Relaxed point defects in LaFTe (P63/mmc)

Each is one defect in a periodic cell, named by the atoms that it adds and removes. Nearby atoms may have rearranged, and its site needn't be the most stable one. Unless it was free, the lattice is the bulk crystal's, which may come from another functional.

One F vacancy (F15La16Te16, charge +1), relaxed in r2SCAN+rVV10:
47
Lattice="10.7323 -3.7178 0 2.1465 11.1533 0 6.4394 3.7178 9.021" pbc="T T T"
Te 8.581 -0.002 0.008
Te 4.296 0.051 0.014
Te 2.112 3.7 0.023
Te 10.772 3.699 0.015
Te 12.876 7.434 0.011
F 8.588 4.957 2.22
La 6.433 6.19 2.233
La 10.734 6.201 2.241
F 6.442 8.678 2.217
F 10.706 8.659 2.246
La 8.588 9.91 2.237
La 10.724 -1.241 2.274
F 2.151 1.24 2.286
F 10.732 1.242 2.282
F 6.462 1.252 2.251
La 4.289 2.484 2.273
La 8.586 2.479 2.254
La 12.882 2.478 2.271
F 4.266 4.943 2.258
F 12.9 4.97 2.252
La 4.302 9.92 2.254
Te 6.436 3.715 4.493
Te 10.734 3.764 4.486
Te 4.291 7.435 4.492
Te 8.552 7.417 4.479
Te 6.485 11.131 4.489
Te 12.819 -0.033 4.598
Te 12.88 7.515 4.589
Te 10.798 11.116 4.589
La 15.025 1.238 6.758
La 10.745 1.434 6.762
F 8.578 2.527 6.762
F 12.896 2.543 6.762
La 8.547 4.962 6.757
La 12.887 4.992 6.754
F 6.425 6.188 6.761
F 10.685 6.168 6.758
F 15.062 6.167 6.759
La 6.424 8.64 6.761
La 10.57 8.583 6.757
La 15.199 8.589 6.754
F 8.537 9.891 6.763
F 17.236 9.901 6.76
La 8.621 12.384 6.764
Te 12.879 7.512 8.933
Te 10.801 11.113 8.935
Te 14.969 11.12 8.926

One Te vacancy (F16La16Te15, charge +2), loosely relaxed in r2SCAN+rVV10:
47
Lattice="10.7323 -3.7178 0 2.1465 11.1533 0 6.4394 3.7178 9.021" pbc="T T T"
Te 6.439 3.715 0
Te 10.766 3.765 -0.001
Te 8.647 7.443 0
F 1.82 1.054 1.995
F 12.871 5.29 2.049
F 11.016 8.507 2.052
F 6.44 1.211 2.212
La 4.309 2.481 2.193
La 8.582 2.478 2.226
La 12.888 2.456 2.205
F 4.267 4.962 2.214
La 6.432 6.194 2.223
La 8.585 9.93 2.2
La 10.739 -1.167 2.347
F 10.756 1.256 2.264
F 8.582 4.957 2.26
F 6.462 8.684 2.261
La 4.341 9.877 2.337
La 10.667 6.163 2.365
Te 6.429 3.709 4.424
Te 12.926 -0.055 4.516
Te 10.765 3.654 4.508
Te 4.296 7.428 4.513
Te 8.55 7.496 4.511
Te 6.418 11.213 4.517
Te 10.725 11.153 4.51
Te 12.888 7.441 4.595
La 8.658 4.988 6.645
La 14.977 1.28 6.673
La 8.584 12.318 6.674
La 10.732 1.226 6.815
F 12.859 2.472 6.76
La 12.885 4.959 6.79
F 10.738 6.198 6.756
F 15.052 6.184 6.803
La 6.432 8.69 6.815
La 10.742 8.675 6.792
La 15.004 8.664 6.822
F 8.565 9.891 6.755
F 12.878 9.946 6.806
F 8.307 2.644 6.961
F 6.45 5.869 6.953
F 17.514 10.107 7.027
Te 10.674 3.714 9.015
Te 15.066 3.663 9.018
Te 8.552 7.383 9.01
Te 10.693 11.201 9.018

One La vacancy (F16La15Te16, charge -3), loosely relaxed in r2SCAN+rVV10:
47
Lattice="10.7323 -3.7178 0 2.1465 11.1533 0 6.4394 3.7178 9.021" pbc="T T T"
Te 2.16 3.731 0
Te 6.449 3.735 0.005
Te 4.308 7.439 0.004
F 2.358 1.118 2.256
F 6.421 1.248 2.254
F 10.726 1.49 2.255
La 8.615 2.439 2.255
La 12.835 2.438 2.254
La 4.237 2.466 2.26
F 12.875 4.939 2.255
F 4.301 4.964 2.256
F 8.596 4.971 2.254
La 6.444 6.199 2.254
La 10.76 6.258 2.253
F 10.513 8.555 2.253
F 6.448 8.679 2.256
La 8.642 9.911 2.256
La 4.267 9.97 2.253
Te 12.89 0.014 4.511
Te 6.449 3.733 4.506
Te 10.719 3.767 4.537
Te 4.31 7.439 4.505
Te 12.872 7.438 4.52
Te 6.468 11.119 4.541
Te 10.723 11.163 4.524
Te 8.542 7.411 4.551
La 10.734 1.238 6.698
F 12.87 2.483 6.736
La 10.724 8.672 6.748
La 15.005 8.687 6.694
F 17.16 9.912 6.74
La 15.015 1.233 6.781
F 8.615 2.5 6.766
La 8.577 4.968 6.838
La 12.9 4.976 6.762
F 6.426 6.194 6.775
F 10.726 6.192 6.794
F 15.051 6.213 6.765
La 6.442 8.661 6.836
F 8.581 9.915 6.79
F 12.865 9.916 6.755
La 8.59 12.403 6.767
Te 6.435 3.715 9.004
Te 10.767 3.688 8.992
Te 15.023 3.72 9.009
Te 17.153 7.482 8.991
Te 14.977 11.135 8.979

One interstitial F atom (F17La16Te16, charge +1), loosely relaxed in r2SCAN+rVV10:
49
Lattice="10.7323 -3.7178 0 2.1465 11.1533 0 6.4394 3.7178 9.021" pbc="T T T"
La 6.515 6.199 2.052
F 6.42 8.81 2.105
La 10.719 -1.231 2.189
F 10.718 1.235 2.226
La 8.566 2.427 2.228
La 12.881 2.48 2.193
F 8.549 4.906 2.166
F 4.37 4.951 2.179
F 12.882 4.974 2.234
La 10.72 6.214 2.209
F 10.744 8.691 2.245
F 2.14 1.23 2.258
La 4.269 9.93 2.27
La 8.594 9.943 2.286
F 6.443 1.194 2.398
La 4.189 2.519 2.552
Te 10.683 3.693 4.406
Te 4.393 7.39 4.385
Te 8.524 7.449 4.417
Te 8.604 0.009 4.527
Te 12.817 0.036 4.528
Te 6.467 3.735 4.5
Te 12.876 7.49 4.47
Te 6.391 11.137 4.565
La 12.957 4.875 6.387
F 10.633 6.209 6.549
La 10.728 1.24 6.709
La 15.055 1.254 6.738
F 12.871 2.489 6.657
La 8.571 5.008 6.692
F 6.443 6.226 6.732
La 10.669 8.65 6.698
F 8.59 9.915 6.741
F 8.682 2.543 6.81
F 14.964 6.24 6.775
La 6.423 8.702 6.771
F 12.826 9.878 6.778
F 17.136 9.929 6.766
La 8.574 12.415 6.752
La 14.977 8.733 6.88
Te 6.487 3.721 8.991
Te 15.03 3.712 8.977
Te 10.933 4.115 8.981
Te 12.414 6.666 8.965
Te 17.157 7.448 9.008
Te 8.564 7.458 9.007
F 13.617 8.692 8.97
Te 10.75 11.191 8.972
Te 15.088 11.367 8.981

One interstitial La atom (F16La17Te16, charge +3), loosely relaxed in r2SCAN+rVV10:
49
Lattice="10.7323 -3.7178 0 2.1465 11.1533 0 6.4394 3.7178 9.021" pbc="T T T"
Te 2.134 3.596 0.036
Te 10.792 3.767 0.041
Te 8.46 7.531 0.041
La 4.362 9.964 0.601
La 10.623 -1.161 2.212
F 6.469 1.28 2.216
F 10.72 1.255 2.224
La 4.329 2.448 2.207
La 12.888 2.403 2.221
La 8.589 2.504 2.216
F 4.308 4.862 2.228
F 8.576 4.975 2.218
F 13.487 5.344 2.214
La 6.432 6.096 2.223
La 10.664 6.273 2.216
F 10.644 8.766 2.211
F 5.991 9.127 2.224
La 8.566 9.994 2.224
F 4.438 11.818 2.217
La 15.078 6.266 3.837
Te 12.875 -0.135 4.401
Te 10.778 3.771 4.401
Te 8.453 7.519 4.407
Te 8.56 0.071 4.528
Te 6.471 3.69 4.523
Te 4.304 7.086 4.524
Te 12.545 7.667 4.524
Te 6.807 11.391 4.641
F 15.07 6.251 6.332
La 10.796 1.196 6.58
F 12.845 2.449 6.639
La 12.885 4.987 6.621
La 8.564 5.059 6.592
F 10.669 6.213 6.646
La 14.938 1.213 6.726
F 6.464 6.235 6.727
La 10.63 8.639 6.735
F 12.908 9.953 6.734
F 8.549 9.888 6.812
F 17.111 9.936 6.817
La 8.593 12.419 6.835
La 6.497 8.639 6.87
La 15.004 8.787 6.89
F 8.632 2.522 7.125
Te 11.096 3.95 8.815
Te 16.853 0.225 8.927
Te 15 3.796 8.932
Te 12.908 7.409 8.931
Te 10.74 10.782 8.942

F in place of one Te atom (F17La16Te15, charge +1), loosely relaxed in r2SCAN+rVV10:
48
Lattice="10.7323 -3.7178 0 2.1465 11.1533 0 6.4394 3.7178 9.021" pbc="T T T"
Te 8.631 -0.054 0.032
Te 4.227 -0.019 0.036
Te 2.095 3.664 0.038
Te 6.436 3.715 0.02
Te 10.772 3.774 0.049
Te 8.657 7.439 0.043
Te 4.264 7.491 0.036
F 1.857 1.074 2.077
F 12.881 5.261 2.099
F 11 8.522 2.094
F 6.44 1.216 2.232
La 4.293 2.479 2.227
F 4.274 4.966 2.236
F 10.738 1.261 2.299
La 8.579 2.471 2.253
La 12.882 2.476 2.251
F 8.576 4.952 2.288
La 6.435 6.197 2.254
F 6.459 8.672 2.294
La 8.593 9.916 2.251
La 10.736 -1.162 2.393
La 10.67 6.164 2.391
La 4.346 9.875 2.391
Te 6.434 3.707 4.424
Te 12.93 -0.017 4.531
Te 10.75 3.693 4.537
Te 15.005 3.694 4.537
Te 8.572 7.463 4.539
Te 10.704 11.144 4.54
Te 6.45 11.2 4.525
Te 12.878 7.433 4.623
La 10.768 1.22 6.806
La 15.137 1.188 6.796
F 12.908 2.445 6.803
F 8.607 2.472 6.8
La 8.511 4.905 6.778
La 12.861 4.933 6.819
F 6.451 6.211 6.797
F 10.68 6.163 6.808
F 15.049 6.186 6.823
La 6.453 8.718 6.805
La 10.706 8.662 6.821
La 15.013 8.667 6.82
F 8.568 9.949 6.8
F 12.878 9.933 6.826
F 17.182 9.911 6.832
La 8.59 12.493 6.796
F 6.462 3.724 7.75

F in place of one La atom (F17La15Te16, charge +2), loosely relaxed in r2SCAN+rVV10:
48
Lattice="10.7323 -3.7178 0 2.1465 11.1533 0 6.4394 3.7178 9.021" pbc="T T T"
Te 10.789 -3.604 0.098
Te 8.73 0.004 0.075
Te 11.03 -1.082 1.182
F 4.101 4.849 1.616
La 4.425 2.348 1.711
F 2.439 1.171 2.025
La 6.416 6.173 1.967
F 6.501 1.204 2.071
F 6.451 8.673 2.114
La 8.685 2.469 2.235
La 12.918 2.6 2.173
F 8.52 4.888 2.195
F 12.892 5.007 2.212
F 10.498 8.513 2.18
La 8.611 9.833 2.242
F 10.896 1.461 2.266
La 10.681 6.21 2.251
La 4.35 9.948 2.257
Te 13.933 0 4.303
Te 6.101 3.781 4.274
Te 4.423 7.391 4.35
Te 8.504 0.002 4.43
Te 8.502 7.312 4.43
Te 6.484 11.136 4.422
Te 10.706 3.794 4.535
Te 12.854 7.392 4.488
F 11.831 -0.189 5.139
La 13.09 4.869 6.508
La 15.009 8.79 6.534
La 10.656 1.173 6.6
F 13.005 2.378 6.585
F 8.389 2.568 6.614
F 15.13 6.132 6.622
La 6.47 8.71 6.589
La 10.749 8.693 6.614
La 8.564 12.297 6.599
La 8.553 4.962 6.734
F 6.499 6.24 6.826
F 8.589 9.735 6.831
La 15.087 1.267 6.901
F 12.76 9.843 6.865
F 17.369 9.956 6.862
F 9.609 6.862 7.659
Te 10.881 3.668 8.708
Te 13.052 7.306 8.764
Te 17.179 7.444 8.92
Te 15.001 11.124 8.879
Te 10.671 11.292 8.912

F in place of one La atom (F17La15Te16, charge -2), loosely relaxed in r2SCAN+rVV10:
48
Lattice="10.7323 -3.7178 0 2.1465 11.1533 0 6.4394 3.7178 9.021" pbc="T T T"
La 4.293 2.436 2.138
La 12.843 2.508 2.141
F 2.428 1.074 2.196
F 6.434 1.237 2.237
F 10.73 1.574 2.199
F 4.28 4.948 2.241
F 12.873 4.964 2.239
La 8.604 2.454 2.261
F 8.575 4.951 2.261
La 6.423 6.195 2.254
La 10.741 6.259 2.257
F 10.524 8.554 2.259
F 6.437 8.678 2.266
La 4.288 9.943 2.26
La 8.654 9.896 2.266
F 11.198 -0.964 3.116
Te 12.594 -0.168 4.19
Te 8.543 0.036 4.537
Te 14.997 3.63 4.505
Te 6.345 3.734 4.508
Te 10.716 3.764 4.536
Te 8.534 7.397 4.545
Te 12.885 7.393 4.531
Te 6.461 11.122 4.537
F 12.892 2.265 6.61
F 16.994 10.048 6.614
La 10.671 1.229 6.716
La 12.903 4.935 6.734
La 14.994 8.643 6.723
La 10.715 8.675 6.731
F 12.874 9.91 6.727
La 8.569 12.409 6.731
F 8.588 2.518 6.757
La 8.602 4.973 6.817
F 6.451 6.2 6.798
F 10.738 6.192 6.781
F 15.047 6.185 6.758
La 6.445 8.669 6.815
F 8.572 9.913 6.776
La 15.09 1.291 6.947
Te 10.796 3.657 8.948
Te 17.145 7.523 8.949
Te 15.019 3.737 9.017
Te 8.602 7.444 9
Te 12.892 7.447 9
Te 14.964 11.122 8.99
Te 10.744 11.164 8.999
Te 8.603 14.851 9.01

F in place of one La atom (F17La15Te16, charge -4), relaxed in r2SCAN+rVV10:
48
Lattice="10.7323 -3.7178 0 2.1465 11.1533 0 6.4394 3.7178 9.021" pbc="T T T"
Te 6.445 3.734 0.006
Te 4.308 7.436 0.004
F 10.717 1.605 2.249
La 12.834 2.414 2.246
La 6.45 6.203 2.25
La 10.776 6.254 2.248
F 10.779 -1.164 2.268
F 2.439 1.052 2.253
F 6.408 1.25 2.252
La 8.602 2.424 2.254
La 4.211 2.472 2.257
F 12.873 4.923 2.25
F 4.304 4.964 2.251
F 8.594 4.972 2.25
F 10.438 8.503 2.25
F 6.454 8.675 2.252
La 8.659 9.923 2.254
La 4.252 9.959 2.251
Te 12.88 0.007 4.511
Te 6.442 3.732 4.5
Te 10.717 3.781 4.547
Te 4.309 7.433 4.498
Te 12.873 7.432 4.522
Te 6.482 11.104 4.547
Te 10.723 11.153 4.529
Te 8.53 7.4 4.561
La 10.737 1.225 6.669
F 12.87 2.482 6.724
La 10.716 8.666 6.741
La 15.001 8.687 6.67
F 17.16 9.911 6.725
La 15.008 1.229 6.784
F 8.621 2.499 6.762
La 12.903 4.975 6.767
F 6.42 6.185 6.762
F 10.726 6.189 6.802
F 15.054 6.212 6.762
F 8.58 9.909 6.799
F 12.86 9.904 6.763
La 8.6 12.403 6.761
La 8.573 4.969 6.853
La 6.442 8.65 6.859
Te 6.433 3.706 8.994
Te 10.776 3.674 8.979
Te 15.021 3.716 9.002
Te 8.59 7.437 9.012
Te 17.148 7.497 8.972
Te 14.966 11.127 8.964

F in place of one La atom (F17La15Te16, charge -3, atomic moments summing to 0.6 μB), loosely relaxed in r2SCAN+rVV10:
48
Lattice="10.7323 -3.7178 0 2.1465 11.1533 0 6.4394 3.7178 9.021" pbc="T T T"
Te 6.361 3.706 0.004
Te 4.241 7.372 0.005
Te 8.513 7.397 0.016
F 6.382 1.21 2.249
F 10.574 1.461 2.245
La 12.73 2.247 2.24
F 12.669 -0.114 2.251
F 2.259 0.997 2.263
La 8.499 2.446 2.255
La 4.017 2.472 2.269
F 4.231 4.924 2.252
F 8.542 4.94 2.254
F 12.824 4.928 2.255
La 6.381 6.163 2.255
La 10.745 6.222 2.256
F 10.486 8.535 2.251
F 6.4 8.648 2.251
La 4.22 9.859 2.254
La 8.613 9.915 2.253
Te 8.589 0.01 4.507
Te 6.354 3.703 4.497
Te 10.698 3.706 4.526
Te 14.975 3.659 4.499
Te 8.517 7.399 4.488
Te 12.891 7.434 4.507
Te 6.425 11.126 4.527
Te 12.912 0.034 4.856
La 10.731 8.68 6.614
La 8.556 4.92 6.722
F 6.396 6.176 6.728
F 10.728 6.16 6.703
La 6.39 8.657 6.742
F 8.553 9.935 6.708
La 10.687 1.234 6.797
F 8.553 2.46 6.763
F 12.846 2.497 6.823
La 12.854 4.947 6.759
F 14.996 6.18 6.761
La 14.982 8.641 6.78
F 12.834 9.887 6.796
F 17.167 9.88 6.816
La 8.549 12.376 6.762
La 15.029 1.24 6.904
Te 8.63 7.45 8.667
Te 6.45 3.719 9.017
Te 10.704 3.7 9.001
Te 15.026 3.729 9.019
Te 17.138 7.443 8.996

Te in place of one F atom (F15La16Te17, charge -1), relaxed in r2SCAN+rVV10:
48
Lattice="10.7323 -3.7178 0 2.1465 11.1533 0 6.4394 3.7178 9.021" pbc="T T T"
Te 10.737 -3.698 0.017
Te 8.605 -0.011 0.018
Te 4.265 0.084 0.042
Te 6.442 3.588 0.045
Te 10.808 3.654 0.047
Te 4.186 7.502 0.042
Te 8.725 7.496 0.036
Te 2.053 3.663 0.059
La 6.442 6.191 2.129
F 4.335 4.974 2.168
F 8.58 4.952 2.207
La 10.747 6.211 2.235
F 6.438 8.665 2.198
La 8.599 9.909 2.232
F 2.138 1.241 2.306
F 6.392 1.209 2.254
F 10.729 1.234 2.299
La 4.297 2.488 2.271
La 8.562 2.461 2.255
La 12.9 2.483 2.268
F 12.859 4.946 2.254
F 10.77 8.7 2.338
La 4.277 9.904 2.252
La 10.73 -1.236 2.369
Te 8.49 7.38 4.444
Te 8.483 0.06 4.462
Te 12.996 0.084 4.471
Te 6.439 3.737 4.486
Te 10.718 3.814 4.459
Te 12.884 7.314 4.466
Te 4.312 7.428 4.488
Te 6.5 11.084 4.462
La 15.04 1.246 6.763
La 10.758 1.618 6.759
F 8.54 2.561 6.755
F 12.949 2.586 6.768
La 8.521 4.958 6.761
La 12.895 5 6.768
F 10.659 6.113 6.766
F 15.074 6.112 6.768
F 6.424 6.187 6.762
La 10.401 8.483 6.76
La 15.364 8.505 6.766
La 6.409 8.618 6.765
F 8.478 9.892 6.757
Te 12.884 9.917 6.777
F 17.3 9.918 6.758
La 8.632 12.384 6.761

Te in place of one La atom (F16La15Te17, charge +1), loosely relaxed in r2SCAN+rVV10:
48
Lattice="10.7323 -3.7178 0 2.1465 11.1533 0 6.4394 3.7178 9.021" pbc="T T T"
Te 8.64 -0.041 0.119
Te 2.051 3.662 0.135
Te 12.847 7.514 0.127
Te 10.716 -1.264 1.515
F 2.344 1.102 2.238
F 4.267 4.938 2.232
La 6.398 6.169 2.212
F 6.449 1.219 2.278
F 10.727 1.468 2.25
La 4.309 2.426 2.339
La 8.603 2.508 2.322
La 12.851 2.51 2.337
F 8.56 4.953 2.255
F 12.866 4.97 2.272
La 10.68 6.198 2.327
F 6.425 8.65 2.253
F 10.555 8.575 2.253
La 4.318 9.897 2.295
La 8.564 9.872 2.326
Te 8.612 0.005 4.489
Te 12.853 -0.019 4.505
Te 6.443 3.733 4.522
Te 4.309 7.431 4.521
Te 8.513 7.389 4.541
Te 12.901 7.464 4.476
Te 10.704 3.743 4.565
Te 6.429 11.102 4.56
La 10.799 8.712 6.617
La 8.589 12.287 6.646
La 14.964 1.201 6.669
La 12.842 5.019 6.666
La 6.426 8.674 6.74
La 10.734 1.241 6.762
F 8.51 2.505 6.835
F 12.928 2.53 6.776
La 8.595 4.93 6.753
F 15.003 6.114 6.826
F 10.653 6.27 6.801
La 15.029 8.686 6.765
F 8.602 9.799 6.792
F 12.88 9.913 6.768
F 17.261 9.927 6.787
F 6.416 6.176 6.884
Te 10.798 3.712 8.991
Te 12.845 7.389 9.005
Te 17.199 7.492 8.988
Te 10.673 11.13 9.002
Te 15.006 11.144 8.995

Te in place of one La atom (F16La15Te17, charge -3), loosely relaxed in r2SCAN+rVV10:
48
Lattice="10.7323 -3.7178 0 2.1465 11.1533 0 6.4394 3.7178 9.021" pbc="T T T"
Te 6.545 3.761 0.011
Te 4.416 7.472 0.014
Te 8.618 -0.048 0.064
Te 2.185 3.728 0.086
La 10.835 6.251 2.1
F 2.435 1.117 2.232
La 12.932 2.475 2.246
F 8.68 5.002 2.246
F 12.968 4.957 2.22
La 4.364 9.98 2.191
Te 9.761 -1.803 2.261
F 6.482 1.32 2.283
F 10.77 1.556 2.271
La 4.315 2.53 2.256
La 8.673 2.507 2.309
F 4.411 5.03 2.253
La 6.64 6.314 2.25
F 8.87 7.596 2.254
F 6.527 8.735 2.256
La 8.689 9.971 2.405
Te 12.904 0.031 4.416
Te 12.849 7.489 4.442
Te 6.526 3.813 4.49
Te 10.797 3.851 4.518
Te 4.385 7.508 4.494
Te 6.477 11.121 4.547
Te 8.476 0.175 4.674
Te 8.585 7.459 4.913
La 10.787 1.278 6.629
La 15.042 8.726 6.616
F 17.224 9.913 6.619
La 15.056 1.222 6.654
F 12.954 2.576 6.669
F 12.863 9.906 6.65
F 8.716 2.556 6.762
La 12.945 5.001 6.76
F 15.005 6.189 6.76
La 8.615 12.411 6.758
La 8.645 4.991 6.897
F 6.419 6.188 6.875
F 10.849 6.22 6.858
La 6.486 8.667 6.908
La 10.73 8.717 6.876
F 8.609 9.965 6.905
Te 15.04 11.152 8.617
Te 8.679 14.694 8.848
Te 10.882 3.709 9.01
Te 17.161 7.487 8.973

Te in place of one La atom (F16La15Te17, charge -2, atomic moments summing to 0.6 μB), loosely relaxed in r2SCAN+rVV10:
48
Lattice="10.7323 -3.7178 0 2.1465 11.1533 0 6.4394 3.7178 9.021" pbc="T T T"
Te 6.55 3.765 0.005
Te 4.403 7.49 0.006
Te 8.63 -0.036 0.083
Te 2.185 3.732 0.072
F 2.439 1.108 2.239
La 12.93 2.469 2.248
F 12.951 4.948 2.237
La 10.79 6.196 2.176
F 6.515 8.722 2.249
La 4.358 9.966 2.212
Te 9.872 -1.734 2.253
F 6.464 1.311 2.267
F 10.764 1.562 2.267
La 4.307 2.532 2.256
La 8.662 2.511 2.296
F 4.416 5.031 2.252
F 8.662 5.002 2.254
La 6.621 6.303 2.252
F 8.896 7.617 2.252
La 8.613 9.969 2.325
Te 12.907 0.029 4.43
Te 12.866 7.493 4.423
Te 6.539 3.789 4.498
Te 10.783 3.834 4.533
Te 4.386 7.511 4.498
Te 6.493 11.119 4.544
Te 8.532 0.095 4.574
Te 8.601 7.445 4.906
La 15.045 1.23 6.637
La 10.791 1.268 6.643
La 15.056 8.738 6.643
F 17.257 9.916 6.649
F 12.956 2.584 6.678
F 12.857 9.9 6.652
F 8.672 2.53 6.762
La 12.951 5.002 6.762
F 10.86 6.215 6.846
F 15.011 6.19 6.761
La 8.609 12.408 6.765
La 8.64 4.996 6.88
F 6.414 6.187 6.872
La 6.506 8.671 6.885
La 10.732 8.701 6.887
F 8.627 9.989 6.876
Te 15.039 11.168 8.619
Te 8.642 14.781 8.949
Te 10.856 3.708 8.991
Te 17.166 7.501 8.98

La in place of one F atom (F15La17Te16, charge +2, atomic moments summing to 1.2 μB), loosely relaxed in r2SCAN+rVV10:
48
Lattice="10.7323 -3.7178 0 2.1465 11.1533 0 6.4394 3.7178 9.021" pbc="T T T"
Te 0.005 0.003 -0.001
Te 8.586 -0.002 -0.001
Te 4.288 0.167 0.056
Te 2.026 3.648 0.074
Te 10.856 3.64 0.052
F 8.575 4.953 2.123
F 6.442 8.665 2.115
La 8.583 9.901 2.147
F 6.483 1.266 2.222
La 8.591 2.481 2.223
F 4.241 4.938 2.219
F 12.936 4.989 2.223
La 6.412 6.176 2.185
La 10.733 6.196 2.153
F 10.689 8.64 2.225
La 4.319 9.93 2.223
La 10.7 -1.253 2.257
F 2.138 1.246 2.328
F 10.723 1.231 2.321
La 4.28 2.484 2.294
La 12.879 2.479 2.287
Te 6.435 3.721 4.447
Te 10.731 3.866 4.395
Te 4.303 7.439 4.445
Te 8.469 7.369 4.369
Te 6.584 11.069 4.391
Te 12.802 -0.032 4.639
Te 12.899 7.497 4.571
Te 10.775 11.111 4.574
La 15.049 1.253 6.735
F 8.551 2.579 6.728
F 13.013 2.659 6.738
La 8.48 4.95 6.726
La 12.909 5.054 6.723
F 10.63 6.062 6.724
F 15.095 6.115 6.738
F 6.407 6.177 6.733
La 10.187 8.36 6.734
La 15.596 8.44 6.711
La 6.38 8.586 6.743
F 8.419 9.892 6.742
La 12.772 9.854 6.735
F 17.393 9.94 6.731
La 8.684 12.37 6.745
La 10.814 1.853 6.758
Te 14.962 11.105 8.826
Te 12.861 7.495 8.891
Te 10.795 11.142 8.895

La in place of one F atom (F15La17Te16, charge +4), relaxed in r2SCAN+rVV10:
48
Lattice="10.7323 -3.7178 0 2.1465 11.1533 0 6.4394 3.7178 9.021" pbc="T T T"
Te 8.572 0.005 0.002
Te 4.286 0.173 0.029
Te 10.865 3.64 0.038
Te 2.149 11.15 0.004
Te 2.032 3.654 0.068
F 8.574 4.95 2.11
La 10.734 6.197 2.149
F 6.437 8.676 2.097
La 8.581 9.904 2.144
La 10.692 -1.254 2.222
F 6.48 1.266 2.223
La 8.586 2.478 2.222
F 4.234 4.926 2.219
F 12.941 4.991 2.222
La 6.406 6.17 2.217
F 10.675 8.64 2.226
La 4.323 9.932 2.22
F 2.144 1.238 2.347
F 10.72 1.233 2.335
La 4.28 2.48 2.294
La 12.88 2.481 2.286
Te 6.433 3.702 4.444
Te 10.733 3.873 4.407
Te 4.292 7.44 4.441
Te 8.478 7.371 4.377
Te 6.584 11.064 4.417
Te 12.881 7.559 4.632
Te 10.82 11.083 4.636
Te 12.8 -0.034 4.659
La 15.047 1.253 6.739
La 10.785 1.875 6.744
F 8.55 2.584 6.734
F 12.976 2.65 6.738
La 8.454 4.955 6.726
La 12.924 5.054 6.718
F 10.614 6.075 6.723
F 15.1 6.114 6.734
F 6.393 6.17 6.734
La 10.182 8.356 6.736
La 15.603 8.404 6.733
La 6.373 8.563 6.743
F 8.423 9.871 6.743
La 12.873 9.913 6.73
F 17.369 9.914 6.733
La 8.689 12.38 6.755
Te 12.863 7.55 8.826
Te 10.84 11.091 8.831
Te 14.958 11.104 8.805

La in place of one F atom (F15La17Te16, charge -2), loosely relaxed in r2SCAN+rVV10:
48
Lattice="10.7323 -3.7178 0 2.1465 11.1533 0 6.4394 3.7178 9.021" pbc="T T T"
Te 6.435 3.714 0.066
Te 8.601 7.443 0.082
Te 4.314 7.458 0.065
La 10.714 -1.239 2.16
F 2.135 1.244 2.231
F 6.388 1.234 2.198
F 10.733 1.224 2.213
La 4.304 2.49 2.218
La 8.593 2.496 2.186
La 12.89 2.481 2.205
F 12.877 4.926 2.196
F 4.335 4.984 2.194
La 10.723 6.183 2.236
F 10.745 8.684 2.247
La 4.29 9.915 2.227
La 8.563 9.921 2.227
F 8.592 4.96 2.257
La 6.455 6.21 2.304
F 6.441 8.686 2.265
Te 8.373 0.131 4.323
Te 13.09 0.132 4.341
Te 12.875 7.184 4.346
Te 6.445 3.733 4.489
Te 10.727 3.653 4.494
Te 4.312 7.437 4.493
Te 8.623 7.461 4.523
Te 6.385 11.177 4.516
La 12.885 9.909 5.621
La 15.026 1.237 6.737
La 8.599 4.943 6.707
La 12.875 4.946 6.726
F 6.445 6.197 6.734
La 6.442 8.686 6.71
La 8.583 12.396 6.711
F 8.538 2.473 6.752
F 12.923 2.468 6.761
F 10.761 6.147 6.758
F 14.991 6.158 6.764
F 8.579 9.965 6.761
F 17.187 9.958 6.767
La 10.737 1.244 7.054
La 10.733 8.667 7.064
La 15.029 8.678 7.058
Te 6.437 3.703 8.98
Te 15.012 3.72 8.974
Te 10.709 3.773 9.016
Te 8.531 7.399 8.988
Te 17.233 7.4 9.009

La in place of one F atom (F15La17Te16, charge +3, atomic moments summing to 0.6 μB), loosely relaxed in r2SCAN+rVV10:
48
Lattice="10.7323 -3.7178 0 2.1465 11.1533 0 6.4394 3.7178 9.021" pbc="T T T"
Te 0.005 0 0.003
Te 4.288 0.164 0.029
Te 10.86 3.639 0.057
Te 2.027 3.652 0.074
F 8.572 4.949 2.116
F 6.437 8.671 2.111
La 10.698 -1.251 2.24
F 6.481 1.26 2.225
La 8.585 2.476 2.231
F 4.245 4.933 2.22
F 12.936 4.987 2.223
La 6.411 6.175 2.199
La 10.732 6.194 2.15
F 10.689 8.641 2.225
La 4.319 9.926 2.216
La 8.588 9.896 2.152
F 2.141 1.237 2.332
F 10.718 1.233 2.326
La 4.277 2.48 2.295
La 12.883 2.475 2.282
Te 6.44 3.71 4.445
Te 10.734 3.865 4.412
Te 4.288 7.439 4.448
Te 8.472 7.367 4.368
Te 6.591 11.065 4.386
Te 12.806 -0.031 4.643
Te 12.885 7.508 4.594
Te 10.806 11.09 4.617
La 15.04 1.256 6.738
F 8.558 2.59 6.733
F 12.969 2.647 6.738
La 8.47 4.972 6.73
La 12.914 5.058 6.722
F 10.622 6.097 6.725
F 15.093 6.129 6.733
F 6.394 6.177 6.735
La 10.162 8.4 6.736
La 15.627 8.442 6.709
La 6.364 8.579 6.745
La 12.864 9.834 6.736
F 8.389 9.902 6.74
F 17.405 9.941 6.734
La 10.783 1.83 6.757
La 8.7 12.38 6.753
Te 14.959 11.106 8.817
Te 12.854 7.501 8.864
Te 10.824 11.111 8.851
Te 15.012 3.72 9.019
